Relaxed structures from a DFT study of Cr on Ir's site at the 1/2⟨110⟩ edge dislocation in Ir (Fm-3m)

They can include metastable forms and reference structures, such as a clean host or a free molecule. Learned potentials proposed many of the starting structures, and made any amorphous part.

The defect in the dipole's cell (CrIr743), relaxed in PBEsol with the first 504 atoms held:
744
Lattice="42.242 0 0 0.0701 26.5451 2.3458 0 0 9.383" pbc="T T T"
Ir 19.674 1.133 0.743
Ir 2.668 1.22 0.73
Ir 16.853 1.278 0.72
Ir 5.489 1.352 0.706
Ir 8.315 1.439 0.677
Ir 11.181 1.449 0.669
Ir 14.026 1.4 0.69
Ir 28.224 7.383 0.734
Ir 30.926 7.353 0.733
Ir 33.63 7.372 0.733
Ir 36.332 7.435 0.734
Ir 25.526 7.457 0.736
Ir 39.026 7.532 0.736
Ir 22.84 7.565 0.741
Ir 41.702 7.654 0.747
Ir 33.708 0.748 0.805
Ir 36.507 0.834 0.788
Ir 39.303 0.955 0.769
Ir 42.103 1.085 0.75
Ir 20.177 7.7 0.76
Ir 2.107 7.796 0.775
Ir 17.555 7.863 0.803
Ir 4.707 7.96 0.83
Ir 7.276 8.044 0.896
Ir 9.841 8.022 0.949
Ir 12.414 8.031 0.931
Ir 14.977 8.009 0.867
Ir 6.8 3.602 1.431
Ir 9.733 3.622 1.377
Ir 12.665 3.618 1.392
Ir 26.747 3.003 1.547
Ir 23.969 3.109 1.533
Ir 37.836 3.08 1.538
Ir 21.181 3.238 1.515
Ir 40.616 3.198 1.523
Ir 1.162 3.329 1.503
Ir 18.383 3.382 1.49
Ir 3.962 3.468 1.474
Ir 15.565 3.534 1.456
Ir 34.949 9.616 1.505
Ir 37.622 9.698 1.511
Ir 40.283 9.813 1.522
Ir 0.686 9.95 1.541
Ir 40.096 16.521 1.542
Ir 29.52 2.937 1.554
Ir 32.292 2.931 1.555
Ir 35.063 2.984 1.55
Ir 18.97 10.005 1.554
Ir 3.313 10.1 1.57
Ir 5.931 10.223 1.606
Ir 13.737 10.248 1.623
Ir 16.351 10.158 1.589
Ir 8.541 10.271 1.633
Ir 11.137 10.272 1.638
Ir 0.492 16.664 1.564
Ir 3.149 16.787 1.577
Ir 5.818 16.881 1.584
Ir 8.494 16.936 1.588
Ir 11.169 16.945 1.59
Ir 13.844 16.908 1.586
Ir 8.284 5.759 2.011
Ir 11.192 5.761 1.983
Ir 14.15 5.728 2.069
Ir 17.116 5.632 2.23
Ir 5.264 5.703 2.182
Ir 30.916 5.138 2.314
Ir 25.435 5.249 2.306
Ir 28.178 5.171 2.312
Ir 33.652 5.159 2.313
Ir 36.393 5.227 2.308
Ir 39.138 5.327 2.3
Ir 22.684 5.359 2.296
Ir 41.892 5.447 2.288
Ir 19.923 5.49 2.277
Ir 2.424 5.579 2.26
Ir 36.253 11.873 2.282
Ir 38.904 11.98 2.296
Ir 41.544 12.115 2.315
Ir 1.937 12.261 2.339
Ir 38.68 18.671 2.3
Ir 41.312 18.822 2.337
Ir 40.864 25.39 2.347
Ir 1.424 25.523 2.329
Ir 4.221 25.648 2.309
Ir 18.241 25.573 2.321
Ir 7.017 25.749 2.291
Ir 15.44 25.696 2.301
Ir 9.823 25.798 2.282
Ir 12.638 25.779 2.285
Ir 17.726 12.317 2.352
Ir 4.569 12.395 2.368
Ir 15.094 12.433 2.383
Ir 7.204 12.476 2.398
Ir 9.835 12.503 2.415
Ir 12.462 12.49 2.409
Ir 1.739 18.95 2.353
Ir 4.428 19.056 2.357
Ir 7.128 19.131 2.358
Ir 15.235 19.091 2.356
Ir 9.832 19.166 2.358
Ir 12.534 19.152 2.358
Ir 38.052 25.254 2.368
Ir 6.901 1.404 3.036
Ir 12.611 1.437 3.022
Ir 9.741 1.451 3.015
Ir 35.109 0.785 3.143
Ir 37.904 0.892 3.124
Ir 40.702 1.019 3.105
Ir 21.08 1.062 3.099
Ir 1.263 1.153 3.086
Ir 18.266 1.205 3.077
Ir 4.078 1.289 3.065
Ir 15.44 1.345 3.052
Ir 26.874 7.415 3.08
Ir 29.575 7.362 3.079
Ir 32.278 7.357 3.079
Ir 34.981 7.399 3.079
Ir 24.181 7.507 3.083
Ir 37.68 7.48 3.08
Ir 21.505 7.63 3.094
Ir 40.367 7.59 3.086
Ir 0.788 7.722 3.104
Ir 18.86 7.777 3.123
Ir 3.413 7.877 3.145
Ir 37.529 14.145 3.074
Ir 40.161 14.284 3.102
Ir 0.554 14.429 3.126
Ir 3.196 14.561 3.144
Ir 16.465 14.604 3.149
Ir 0.226 21.094 3.146
Ir 2.979 21.211 3.135
Ir 5.723 21.307 3.128
Ir 13.938 21.339 3.125
Ir 8.463 21.368 3.123
Ir 11.2 21.38 3.123
Ir 16.264 7.949 3.179
Ir 5.994 8.019 3.209
Ir 13.695 8.034 3.247
Ir 5.849 14.661 3.157
Ir 8.505 14.715 3.168
Ir 11.159 14.723 3.171
Ir 13.813 14.687 3.163
Ir 39.701 20.963 3.17
Ir 8.557 8.041 3.273
Ir 11.129 8.018 3.297
Ir 8.262 3.624 3.741
Ir 11.193 3.619 3.722
Ir 19.783 3.308 3.849
Ir 2.56 3.398 3.836
Ir 5.374 3.54 3.803
Ir 16.979 3.456 3.82
Ir 14.134 3.597 3.773
Ir 33.611 9.59 3.849
Ir 30.906 2.926 3.9
Ir 28.134 2.964 3.897
Ir 33.677 2.951 3.899
Ir 36.449 3.028 3.89
Ir 25.36 3.052 3.886
Ir 39.225 3.137 3.877
Ir 22.576 3.172 3.871
Ir 42.009 3.262 3.859
Ir 36.286 9.652 3.853
Ir 38.954 9.752 3.861
Ir 20.285 9.927 3.886
Ir 41.608 9.879 3.876
Ir 2.001 10.024 3.9
Ir 17.659 10.085 3.916
Ir 4.623 10.17 3.934
Ir 38.783 16.446 3.872
Ir 41.413 16.594 3.9
Ir 1.818 16.728 3.917
Ir 4.482 16.838 3.927
Ir 7.156 16.914 3.933
Ir 9.832 16.946 3.935
Ir 12.507 16.933 3.934
Ir 15.18 16.873 3.929
Ir 40.962 23.214 3.93
Ir 1.507 23.342 3.911
Ir 4.286 23.459 3.897
Ir 7.058 23.548 3.886
Ir 15.374 23.501 3.892
Ir 9.83 23.593 3.882
Ir 12.601 23.575 3.884
Ir 15.043 10.213 3.953
Ir 7.238 10.257 3.968
Ir 9.84 10.274 3.984
Ir 12.435 10.265 3.979
Ir 38.165 23.075 3.957
Ir 9.744 5.763 4.33
Ir 6.777 5.737 4.43
Ir 12.648 5.752 4.35
Ir 15.676 5.691 4.517
Ir 24.061 5.301 4.647
Ir 37.765 5.274 4.65
Ir 21.305 5.423 4.634
Ir 40.514 5.385 4.641
Ir 1.031 5.513 4.623
Ir 3.833 5.646 4.58
Ir 18.526 5.561 4.604
Ir 37.58 11.921 4.634
Ir 5.619 25.703 4.646
Ir 14.04 25.745 4.637
Ir 8.418 25.781 4.63
Ir 11.232 25.798 4.628
Ir 29.547 5.148 4.66
Ir 32.284 5.142 4.66
Ir 26.807 5.205 4.655
Ir 35.022 5.188 4.657
Ir 40.225 12.045 4.651
Ir 0.62 12.187 4.672
Ir 3.253 12.332 4.699
Ir 5.886 12.443 4.729
Ir 16.41 12.382 4.713
Ir 13.778 12.468 4.744
Ir 39.99 18.75 4.668
Ir 0.401 18.888 4.692
Ir 3.081 19.006 4.701
Ir 5.777 19.098 4.703
Ir 13.885 19.127 4.703
Ir 8.48 19.154 4.704
Ir 11.183 19.165 4.704
Ir 36.641 25.188 4.726
Ir 39.46 25.323 4.703
Ir 42.266 25.457 4.684
Ir 2.823 25.587 4.665
Ir 16.84 25.638 4.656
Ir 8.52 12.495 4.755
Ir 11.148 12.501 4.761
Ir 19.675 1.132 5.434
Ir 42.103 1.085 5.442
Ir 2.668 1.22 5.422
Ir 16.853 1.279 5.411
Ir 5.489 1.353 5.398
Ir 8.315 1.439 5.369
Ir 11.181 1.449 5.36
Ir 14.027 1.4 5.381
Ir 28.224 7.383 5.425
Ir 30.926 7.353 5.424
Ir 33.63 7.372 5.425
Ir 36.332 7.435 5.425
Ir 25.526 7.457 5.427
Ir 39.026 7.532 5.428
Ir 22.84 7.565 5.433
Ir 41.702 7.653 5.439
Ir 38.845 14.211 5.434
Ir 33.708 0.748 5.496
Ir 36.507 0.834 5.479
Ir 39.303 0.955 5.46
Ir 20.177 7.7 5.451
Ir 2.107 7.796 5.467
Ir 17.555 7.863 5.494
Ir 4.706 7.96 5.521
Ir 41.478 14.357 5.46
Ir 1.874 14.498 5.481
Ir 4.521 14.617 5.497
Ir 7.177 14.694 5.509
Ir 9.832 14.725 5.517
Ir 12.485 14.711 5.514
Ir 15.139 14.652 5.502
Ir 38.296 20.897 5.538
Ir 41.089 21.03 5.501
Ir 1.604 21.155 5.486
Ir 4.352 21.263 5.477
Ir 7.094 21.343 5.471
Ir 15.309 21.3 5.474
Ir 9.832 21.38 5.468
Ir 12.568 21.366 5.469
Ir 7.276 8.044 5.588
Ir 9.841 8.022 5.641
Ir 12.414 8.031 5.622
Ir 14.977 8.009 5.559
Ir 15.564 3.534 6.148
Ir 6.8 3.602 6.122
Ir 9.733 3.622 6.068
Ir 12.665 3.618 6.084
Ir 29.52 2.937 6.245
Ir 32.292 2.931 6.246
Ir 26.747 3.003 6.238
Ir 35.063 2.984 6.241
Ir 23.969 3.109 6.225
Ir 37.836 3.08 6.229
Ir 21.181 3.238 6.207
Ir 40.616 3.198 6.214
Ir 1.162 3.329 6.194
Ir 18.384 3.381 6.181
Ir 3.962 3.468 6.166
Ir 34.949 9.616 6.197
Ir 37.622 9.698 6.203
Ir 40.283 9.813 6.213
Ir 0.686 9.95 6.232
Ir 18.97 10.005 6.245
Ir 40.096 16.521 6.234
Ir 2.897 23.403 6.249
Ir 16.763 23.449 6.244
Ir 5.673 23.508 6.236
Ir 13.988 23.544 6.232
Ir 8.444 23.577 6.229
Ir 11.215 23.592 6.228
Ir 3.313 10.1 6.262
Ir 5.931 10.223 6.298
Ir 13.737 10.248 6.314
Ir 16.351 10.158 6.28
Ir 8.541 10.271 6.324
Ir 11.137 10.272 6.33
Ir 0.492 16.664 6.256
Ir 3.149 16.787 6.269
Ir 5.818 16.881 6.276
Ir 8.494 16.936 6.28
Ir 11.169 16.945 6.281
Ir 13.844 16.908 6.277
Ir 39.565 23.145 6.288
Ir 0.115 23.28 6.266
Ir 8.284 5.759 6.702
Ir 11.192 5.761 6.675
Ir 14.15 5.728 6.76
Ir 17.116 5.632 6.922
Ir 5.264 5.703 6.873
Ir 30.916 5.138 7.006
Ir 25.435 5.249 6.998
Ir 28.178 5.17 7.004
Ir 33.652 5.159 7.005
Ir 36.393 5.227 7
Ir 39.138 5.327 6.992
Ir 22.684 5.359 6.987
Ir 41.892 5.447 6.98
Ir 19.923 5.49 6.968
Ir 2.424 5.579 6.952
Ir 36.253 11.873 6.973
Ir 38.904 11.98 6.988
Ir 41.544 12.115 7.006
Ir 1.936 12.261 7.031
Ir 17.726 12.317 7.043
Ir 38.68 18.671 6.992
Ir 41.312 18.822 7.029
Ir 1.739 18.95 7.044
Ir 4.428 19.056 7.048
Ir 7.128 19.131 7.049
Ir 15.235 19.091 7.048
Ir 9.832 19.166 7.05
Ir 12.534 19.152 7.049
Ir 40.864 25.39 7.039
Ir 1.424 25.523 7.02
Ir 4.221 25.648 7.001
Ir 18.241 25.573 7.013
Ir 7.017 25.749 6.983
Ir 15.441 25.696 6.992
Ir 9.823 25.798 6.973
Ir 12.638 25.779 6.977
Ir 4.569 12.395 7.059
Ir 15.094 12.433 7.075
Ir 7.204 12.476 7.089
Ir 9.835 12.503 7.106
Ir 12.462 12.49 7.101
Ir 38.052 25.254 7.06
Ir 15.44 1.345 7.743
Ir 6.901 1.405 7.728
Ir 12.611 1.437 7.714
Ir 9.741 1.451 7.706
Ir 35.109 0.785 7.834
Ir 37.904 0.892 7.816
Ir 40.702 1.019 7.797
Ir 21.08 1.062 7.791
Ir 1.264 1.153 7.778
Ir 18.266 1.205 7.769
Ir 4.078 1.289 7.756
Ir 26.874 7.415 7.772
Ir 29.575 7.362 7.77
Ir 32.278 7.357 7.77
Ir 34.981 7.399 7.771
Ir 24.181 7.507 7.775
Ir 37.68 7.48 7.772
Ir 21.505 7.63 7.786
Ir 40.367 7.59 7.777
Ir 0.788 7.722 7.796
Ir 18.86 7.777 7.815
Ir 3.413 7.877 7.837
Ir 37.529 14.145 7.766
Ir 40.161 14.284 7.794
Ir 0.554 14.429 7.817
Ir 3.196 14.561 7.835
Ir 16.465 14.604 7.841
Ir 5.849 14.661 7.849
Ir 0.226 21.094 7.838
Ir 2.979 21.211 7.827
Ir 5.723 21.307 7.819
Ir 13.938 21.339 7.817
Ir 8.463 21.368 7.815
Ir 11.2 21.38 7.814
Ir 16.264 7.949 7.87
Ir 5.994 8.019 7.9
Ir 13.695 8.034 7.938
Ir 8.505 14.715 7.86
Ir 11.159 14.723 7.863
Ir 13.813 14.687 7.855
Ir 39.701 20.963 7.862
Ir 8.558 8.041 7.964
Ir 11.129 8.018 7.988
Ir 8.262 3.625 8.433
Ir 11.194 3.619 8.413
Ir 19.783 3.308 8.541
Ir 2.56 3.398 8.527
Ir 5.374 3.54 8.494
Ir 16.979 3.456 8.511
Ir 14.134 3.597 8.465
Ir 33.611 9.59 8.54
Ir 36.286 9.652 8.545
Ir 30.906 2.926 8.592
Ir 28.134 2.964 8.589
Ir 33.677 2.951 8.591
Ir 36.449 3.028 8.582
Ir 25.359 3.052 8.578
Ir 39.225 3.137 8.568
Ir 22.576 3.172 8.562
Ir 42.009 3.262 8.551
Ir 38.954 9.752 8.553
Ir 20.285 9.927 8.577
Ir 41.608 9.879 8.567
Ir 2.001 10.024 8.591
Ir 17.659 10.085 8.608
Ir 4.623 10.17 8.625
Ir 15.043 10.213 8.644
Ir 38.783 16.446 8.564
Ir 41.413 16.594 8.592
Ir 1.818 16.728 8.609
Ir 4.482 16.838 8.619
Ir 7.156 16.914 8.624
Ir 9.832 16.946 8.627
Ir 12.507 16.933 8.625
Ir 15.18 16.873 8.62
Ir 38.165 23.075 8.649
Ir 40.962 23.214 8.622
Ir 1.507 23.342 8.603
Ir 4.286 23.459 8.588
Ir 7.058 23.548 8.577
Ir 15.374 23.501 8.583
Ir 9.83 23.593 8.574
Ir 12.601 23.575 8.575
Ir 7.238 10.257 8.659
Ir 9.84 10.274 8.675
Ir 12.435 10.265 8.671
Ir 9.744 5.764 9.022
Ir 12.648 5.752 9.041
Ir 6.776 5.737 9.122
Ir 15.676 5.691 9.209
Ir 26.807 5.205 9.347
Ir 35.022 5.188 9.348
Ir 24.061 5.301 9.339
Ir 37.765 5.274 9.342
Ir 21.305 5.423 9.326
Ir 40.515 5.385 9.332
Ir 1.031 5.513 9.315
Ir 3.833 5.646 9.271
Ir 18.526 5.561 9.295
Ir 37.58 11.921 9.326
Ir 40.225 12.045 9.342
Ir 16.84 25.638 9.348
Ir 5.619 25.703 9.337
Ir 14.04 25.745 9.329
Ir 8.418 25.781 9.322
Ir 11.232 25.798 9.319
Ir 29.547 5.148 9.351
Ir 32.284 5.142 9.352
Ir 0.62 12.187 9.363
Ir 3.253 12.332 9.39
Ir 5.886 12.443 9.421
Ir 16.41 12.382 9.404
Ir 8.52 12.495 9.446
Ir 13.777 12.468 9.436
Ir 39.99 18.75 9.36
Ir 0.401 18.888 9.384
Ir 3.081 19.006 9.393
Ir 5.777 19.098 9.395
Ir 13.885 19.127 9.395
Ir 8.48 19.154 9.395
Ir 11.183 19.165 9.395
Ir 36.641 25.188 9.417
Ir 39.46 25.323 9.395
Ir 42.266 25.457 9.375
Ir 2.823 25.587 9.356
Ir 11.148 12.501 9.452
Ir 38.845 14.211 10.126
Ir 41.478 14.357 10.152
Ir 1.874 14.498 10.172
Ir 4.521 14.617 10.188
Ir 7.177 14.694 10.201
Ir 9.832 14.725 10.209
Ir 12.485 14.711 10.206
Ir 15.139 14.652 10.194
Ir 38.296 20.897 10.23
Ir 41.089 21.03 10.192
Ir 1.604 21.155 10.178
Ir 4.352 21.263 10.168
Ir 7.094 21.343 10.162
Ir 15.309 21.3 10.166
Ir 9.832 21.38 10.16
Ir 12.568 21.366 10.161
Ir 2.897 23.403 10.941
Ir 16.763 23.449 10.936
Ir 5.673 23.508 10.928
Ir 13.988 23.544 10.924
Ir 8.444 23.577 10.92
Ir 11.215 23.592 10.92
Ir 39.565 23.145 10.979
Ir 0.115 23.28 10.957
Ir 30.894 0.717 0.809
Ir 28.085 0.758 0.804
Ir 25.286 0.859 0.784
Ir 22.488 0.987 0.762
Ir 27.052 16.328 1.448
Ir 32.244 16.254 1.447
Ir 26.924 9.634 1.505
Ir 29.598 9.581 1.501
Ir 32.273 9.577 1.501
Ir 24.257 9.726 1.514
Ir 21.604 9.854 1.529
Ir 29.649 16.263 1.451
Ir 34.853 16.275 1.471
Ir 24.437 16.406 1.516
Ir 37.471 16.373 1.508
Ir 21.817 16.57 1.546
Ir 19.175 16.711 1.568
Ir 16.515 16.827 1.58
Ir 28.366 18.508 2.12
Ir 30.946 18.512 2.125
Ir 25.823 18.525 2.245
Ir 33.523 18.477 2.167
Ir 36.091 18.518 2.238
Ir 28.289 11.823 2.27
Ir 30.941 11.797 2.263
Ir 33.596 11.812 2.269
Ir 25.635 11.898 2.283
Ir 22.99 12.017 2.301
Ir 20.356 12.165 2.323
Ir 23.242 18.715 2.312
Ir 20.601 18.867 2.344
Ir 21.049 25.433 2.341
Ir 17.927 18.994 2.354
Ir 26.694 25.148 2.391
Ir 29.523 25.07 2.416
Ir 32.4 25.074 2.422
Ir 35.229 25.132 2.395
Ir 23.871 25.282 2.361
Ir 29.632 14.031 3.021
Ir 32.26 14.022 3.02
Ir 34.893 14.055 3.042
Ir 26.686 0.803 3.14
Ir 23.887 0.922 3.12
Ir 27.003 14.063 3.053
Ir 24.373 14.18 3.078
Ir 21.743 14.331 3.108
Ir 19.109 14.48 3.132
Ir 19.436 21.14 3.144
Ir 16.683 21.254 3.132
Ir 29.49 0.732 3.154
Ir 32.304 0.725 3.155
Ir 36.878 20.834 3.232
Ir 25.033 20.854 3.22
Ir 22.204 21.003 3.166
Ir 28.022 20.771 3.406
Ir 33.872 20.767 3.407
Ir 30.957 20.759 3.455
Ir 28.261 9.602 3.849
Ir 30.935 9.574 3.846
Ir 25.746 16.338 3.842
Ir 28.352 16.271 3.8
Ir 30.949 16.254 3.792
Ir 33.549 16.255 3.803
Ir 36.162 16.313 3.835
Ir 25.589 9.675 3.855
Ir 22.928 9.787 3.866
Ir 23.128 16.489 3.879
Ir 20.497 16.642 3.906
Ir 17.846 16.773 3.92
Ir 20.946 23.258 3.926
Ir 18.155 23.39 3.906
Ir 29.485 22.897 4.05
Ir 35.337 22.936 3.995
Ir 26.574 22.953 3.987
Ir 23.748 23.108 3.951
Ir 32.417 22.898 4.059
Ir 29.668 18.503 4.477
Ir 32.242 18.497 4.483
Ir 34.808 18.481 4.548
Ir 29.615 11.806 4.611
Ir 32.269 11.798 4.61
Ir 34.924 11.837 4.62
Ir 26.961 11.853 4.624
Ir 24.311 11.952 4.637
Ir 27.104 18.491 4.558
Ir 24.535 18.624 4.636
Ir 37.382 18.587 4.616
Ir 21.671 12.089 4.657
Ir 19.041 12.242 4.682
Ir 21.924 18.795 4.678
Ir 19.265 18.934 4.695
Ir 16.583 19.047 4.701
Ir 25.281 25.213 4.721
Ir 22.457 25.36 4.698
Ir 19.644 25.504 4.677
Ir 28.106 25.099 4.754
Ir 30.957 25.068 4.769
Ir 33.818 25.091 4.756
Ir 28.319 14.046 5.379
Ir 30.947 14.02 5.363
Ir 33.575 14.032 5.375
Ir 25.685 14.118 5.413
Ir 36.211 14.092 5.404
Ir 23.057 14.255 5.441
Ir 30.896 0.719 5.501
Ir 28.086 0.76 5.495
Ir 25.287 0.86 5.476
Ir 22.485 0.991 5.455
Ir 20.427 14.408 5.467
Ir 17.789 14.547 5.487
Ir 23.606 20.933 5.533
Ir 20.816 21.075 5.499
Ir 18.058 21.2 5.484
Ir 26.489 20.806 5.645
Ir 35.392 20.793 5.663
Ir 29.494 20.755 5.791
Ir 32.396 20.757 5.794
Ir 29.654 16.251 6.145
Ir 32.247 16.251 6.142
Ir 26.924 9.636 6.196
Ir 29.598 9.582 6.193
Ir 32.272 9.58 6.193
Ir 24.258 9.726 6.206
Ir 21.605 9.858 6.222
Ir 27.05 16.292 6.164
Ir 34.854 16.274 6.163
Ir 24.439 16.409 6.213
Ir 37.471 16.373 6.2
Ir 21.818 16.569 6.242
Ir 19.175 16.711 6.26
Ir 16.515 16.828 6.271
Ir 25.157 23.032 6.317
Ir 36.757 23.004 6.319
Ir 22.346 23.186 6.284
Ir 19.549 23.326 6.261
Ir 28.014 22.904 6.368
Ir 30.946 22.9 6.408
Ir 33.889 22.899 6.375
Ir 30.949 18.508 6.815
Ir 28.38 18.461 6.874
Ir 33.524 18.478 6.859
Ir 36.092 18.518 6.928
Ir 28.288 11.825 6.963
Ir 30.941 11.799 6.955
Ir 33.596 11.814 6.961
Ir 25.636 11.898 6.977
Ir 22.99 12.017 6.992
Ir 20.355 12.166 7.015
Ir 25.846 18.542 6.981
Ir 23.249 18.718 7.006
Ir 20.604 18.867 7.033
Ir 17.929 18.994 7.045
Ir 21.05 25.434 7.033
Ir 26.692 25.148 7.083
Ir 29.522 25.076 7.111
Ir 32.395 25.07 7.111
Ir 35.23 25.132 7.087
Ir 23.868 25.287 7.056
Ir 29.636 14.02 7.714
Ir 32.259 14.025 7.714
Ir 27.002 14.083 7.742
Ir 34.893 14.056 7.733
Ir 29.488 0.731 7.845
Ir 32.303 0.725 7.846
Ir 26.686 0.803 7.832
Ir 23.888 0.921 7.81
Ir 24.366 14.166 7.768
Ir 21.743 14.333 7.802
Ir 19.109 14.479 7.824
Ir 19.437 21.139 7.836
Ir 16.683 21.254 7.824
Ir 36.88 20.834 7.923
Ir 25.016 20.862 7.908
Ir 22.204 21.004 7.858
Ir 28.043 20.722 8.122
Ir 30.944 20.758 8.143
Ir 33.869 20.768 8.098
Ir 28.261 9.603 8.54
Ir 30.935 9.575 8.538
Ir 25.59 9.676 8.547
Ir 28.34 16.298 8.506
Ir 30.941 16.26 8.484
Ir 33.546 16.255 8.495
Ir 36.16 16.314 8.526
Ir 25.759 16.37 8.542
Ir 22.929 9.787 8.558
Ir 23.135 16.494 8.571
Ir 20.5 16.643 8.597
Ir 17.848 16.773 8.612
Ir 23.749 23.111 8.646
Ir 20.946 23.258 8.618
Ir 18.155 23.39 8.598
Ir 26.586 22.937 8.682
Ir 29.48 22.9 8.749
Ir 32.413 22.897 8.745
Ir 35.339 22.936 8.686
Cr 27.096 18.441 9.25
Ir 29.608 18.53 9.176
Ir 32.231 18.495 9.175
Ir 34.798 18.482 9.237
Ir 29.614 11.806 9.303
Ir 32.268 11.8 9.302
Ir 34.924 11.838 9.312
Ir 26.961 11.86 9.315
Ir 24.312 11.954 9.331
Ir 21.671 12.088 9.348
Ir 24.604 18.639 9.322
Ir 37.376 18.587 9.308
Ir 19.04 12.242 9.374
Ir 21.933 18.796 9.37
Ir 19.275 18.934 9.387
Ir 16.589 19.046 9.393
Ir 28.103 25.1 9.445
Ir 33.817 25.09 9.446
Ir 25.284 25.209 9.411
Ir 22.456 25.362 9.39
Ir 19.645 25.504 9.368
Ir 30.959 25.069 9.462
Ir 28.317 14.05 10.07
Ir 30.943 14.027 10.055
Ir 33.574 14.033 10.066
Ir 25.689 14.126 10.1
Ir 36.21 14.093 10.095
Ir 23.059 14.255 10.13
Ir 20.428 14.407 10.158
Ir 17.789 14.546 10.178
Ir 23.601 20.931 10.225
Ir 20.82 21.075 10.19
Ir 18.059 21.2 10.175
Ir 26.482 20.734 10.307
Ir 35.394 20.793 10.353
Ir 29.52 20.773 10.489
Ir 32.401 20.755 10.482
Ir 25.157 23.028 11.004
Ir 36.757 23.005 11.011
Ir 22.346 23.185 10.976
Ir 19.548 23.326 10.953
Ir 27.992 22.891 11.052
Ir 30.97 22.904 11.101
Ir 33.887 22.899 11.065
